Relaxed structures: P63/mmc Mg(0001) on P63/mmc Sc2O2S(0001)

9 cells of Mg(0001) on 7 of Sc2O2S(0001), with [2-1-10] along [5-4-10]; the film is strained by −1.0% and −1.0% in the plane and +0.6% along its normal. The learned potential PET-MAD placed the film on the substrate, for up to three pairs of terminations. DFT then relaxed up to 6 Å on each side of the interface, with the rest of the substrate held and the rest of the film rigid, and the same atoms of each slab alone.

The interface (Mg45O42S21Sc42), relaxed in r2SCAN+rVV10:
150
Lattice="-1.7637 9.1644 0 -7.0548 -6.1096 0 0 0 43.2" pbc="T T F"
O -7.058 -4.072 6.62
O -5.294 -1.017 6.62
O -1.766 -1.017 6.62
O -7.057 2.038 6.62
O -3.53 2.038 6.62
O -5.294 5.092 6.62
O -1.766 5.092 6.62
Sc -7.059 -2.037 7.197
Sc -3.532 -2.037 7.197
Sc -5.295 1.018 7.197
Sc -1.768 1.018 7.197
Sc -7.059 4.072 7.197
Sc -3.532 4.073 7.197
Sc -1.768 7.127 7.197
S -5.295 -3.056 8.98
S -7.059 -0.001 8.98
S -3.531 -0.001 8.98
S -0.004 -0.001 8.98
S -5.295 3.054 8.98
S -1.768 3.054 8.98
S -3.531 6.108 8.98
Sc -7.058 -2.038 10.769
Sc -3.531 -2.038 10.769
Sc -5.294 1.017 10.769
Sc -1.767 1.016 10.769
Sc -7.058 4.071 10.769
Sc -3.531 4.071 10.769
Sc -1.767 7.126 10.769
O -7.059 -4.073 11.284
O -5.295 -1.019 11.284
O -1.768 -1.019 11.284
O -7.059 2.036 11.284
O -3.531 2.036 11.284
O -5.295 5.091 11.284
O -1.768 5.091 11.284
O -7.055 -2.036 12.915
O -3.527 -2.037 12.915
O -5.291 1.018 12.915
O -1.764 1.018 12.915
O -7.055 4.073 12.915
O -3.527 4.073 12.915
O -1.764 7.128 12.915
Sc -7.055 -4.073 13.438
Sc -5.291 -1.018 13.438
Sc -1.764 -1.018 13.438
Sc -7.055 2.037 13.438
Sc -3.527 2.037 13.438
Sc -5.291 5.091 13.438
Sc -1.764 5.091 13.438
S -5.291 -3.055 15.231
S -7.055 0 15.231
S -3.527 0 15.231
S 0 0 15.231
S -5.291 3.055 15.231
S -1.764 3.055 15.231
S -3.527 6.11 15.231
Sc -7.055 -4.073 17.024
Sc -5.291 -1.018 17.024
Sc -1.764 -1.018 17.024
Sc -7.055 2.037 17.024
Sc -3.527 2.037 17.024
Sc -5.291 5.091 17.024
Sc -1.764 5.091 17.024
O -7.055 -2.036 17.547
O -3.527 -2.037 17.547
O -5.291 1.018 17.547
O -1.764 1.018 17.547
O -7.055 4.073 17.547
O -3.527 4.073 17.547
O -1.764 7.128 17.547
O -7.056 -4.073 19.172
O -5.294 -1.011 19.177
O -1.762 -1.018 19.173
O -7.061 2.03 19.178
O -3.527 2.034 19.172
O -5.29 5.091 19.17
O -1.755 5.09 19.177
Sc -7.055 -2.045 19.685
Sc -3.525 -2.033 19.684
Sc -5.283 1.022 19.685
Sc -1.764 1.018 19.707
Sc -7.058 4.074 19.683
Sc -3.525 4.07 19.683
Sc -1.77 7.133 19.685
S -5.291 -3.033 21.454
S -7.053 0.001 21.513
S -3.5 0.012 21.507
S -0.024 0.015 21.509
S -5.311 3.04 21.454
S -1.763 3.026 21.504
S -3.504 6.098 21.456
Sc -3.468 -2.06 23.201
Sc -3.562 4.033 23.197
Sc -7.061 4.123 23.197
Sc -7.042 -1.999 23.263
Sc -5.322 0.998 23.264
Sc -1.727 7.1 23.268
Sc -1.755 1.014 23.441
O -5.291 5.084 23.771
O -7.005 -3.955 23.888
O -1.688 -1.121 23.89
O -5.167 -1.022 23.855
O -3.655 2.024 23.882
O -7.118 2.147 23.864
O -1.822 4.981 23.862
Mg -5.288 5.09 25.88
Mg -6.566 -3.451 26
Mg -4.476 -1.03 25.951
Mg -4.301 2.141 25.992
Mg -7.464 2.759 25.958
Mg -2.185 4.381 25.957
Mg -3.236 7.403 26.005
Mg -7.06 0.006 26.46
Mg -1.755 1.006 26.685
Mg -4.7 -2.71 28.695
Mg -5.866 3.399 28.665
Mg -3.516 5.441 28.692
Mg -7.62 -1.749 28.789
Mg -5.238 0.371 28.79
Mg -8.296 1.385 28.782
Mg -6.991 -4.762 28.909
Mg -2.4 -0.72 28.908
Mg -2.94 2.436 28.907
Mg -6.461 -3.06 31.404
Mg -4.109 -1.023 31.404
Mg -7.049 -0.005 31.404
Mg -1.758 1.014 31.404
Mg -4.697 2.032 31.404
Mg -7.637 3.05 31.404
Mg -2.345 4.068 31.404
Mg -5.285 5.087 31.404
Mg -2.933 7.123 31.404
Mg -7.047 -4.758 34.012
Mg -4.695 -2.721 34.012
Mg -7.635 -1.703 34.012
Mg -2.344 -0.684 34.012
Mg -5.283 0.334 34.012
Mg -8.223 1.352 34.012
Mg -2.931 2.37 34.012
Mg -5.871 3.389 34.012
Mg -3.519 5.425 34.012
Mg -6.459 -3.06 36.641
Mg -4.107 -1.023 36.641
Mg -7.047 -0.005 36.641
Mg -1.756 1.013 36.641
Mg -4.695 2.031 36.641
Mg -7.635 3.05 36.641
Mg -2.344 4.068 36.641
Mg -5.283 5.086 36.641
Mg -2.931 7.123 36.641

The strained slab of P63/mmc Mg(0001) alone (Mg45), relaxed in r2SCAN+rVV10:
45
Lattice="-1.7637 9.1644 0 -7.0548 -6.1096 0 0 0 24" pbc="T T F"
Mg -6.466 -3.062 6.774
Mg -4.113 -1.025 6.768
Mg -7.052 -0.006 6.768
Mg -1.761 1.011 6.768
Mg -4.7 2.03 6.768
Mg -7.64 3.048 6.767
Mg -2.35 4.067 6.763
Mg -5.289 5.085 6.769
Mg -2.938 7.121 6.765
Mg -7.05 -4.756 9.398
Mg -4.698 -2.72 9.399
Mg -7.636 -1.703 9.395
Mg -2.347 -0.684 9.396
Mg -5.286 0.336 9.397
Mg -8.227 1.353 9.397
Mg -2.936 2.371 9.396
Mg -5.874 3.389 9.396
Mg -3.522 5.426 9.396
Mg -6.465 -3.063 11.999
Mg -4.113 -1.027 11.999
Mg -7.053 -0.009 11.999
Mg -1.762 1.01 11.999
Mg -4.701 2.028 11.999
Mg -7.641 3.046 11.999
Mg -2.35 4.064 11.999
Mg -5.289 5.083 11.999
Mg -2.938 7.119 11.999
Mg -7.051 -4.761 14.607
Mg -4.699 -2.725 14.607
Mg -7.639 -1.707 14.607
Mg -2.348 -0.688 14.607
Mg -5.287 0.33 14.607
Mg -8.227 1.348 14.607
Mg -2.936 2.366 14.607
Mg -5.875 3.385 14.607
Mg -3.524 5.421 14.607
Mg -6.463 -3.064 17.236
Mg -4.112 -1.027 17.236
Mg -7.051 -0.009 17.236
Mg -1.76 1.009 17.236
Mg -4.699 2.027 17.236
Mg -7.639 3.046 17.236
Mg -2.348 4.064 17.236
Mg -5.287 5.082 17.236
Mg -2.936 7.119 17.236
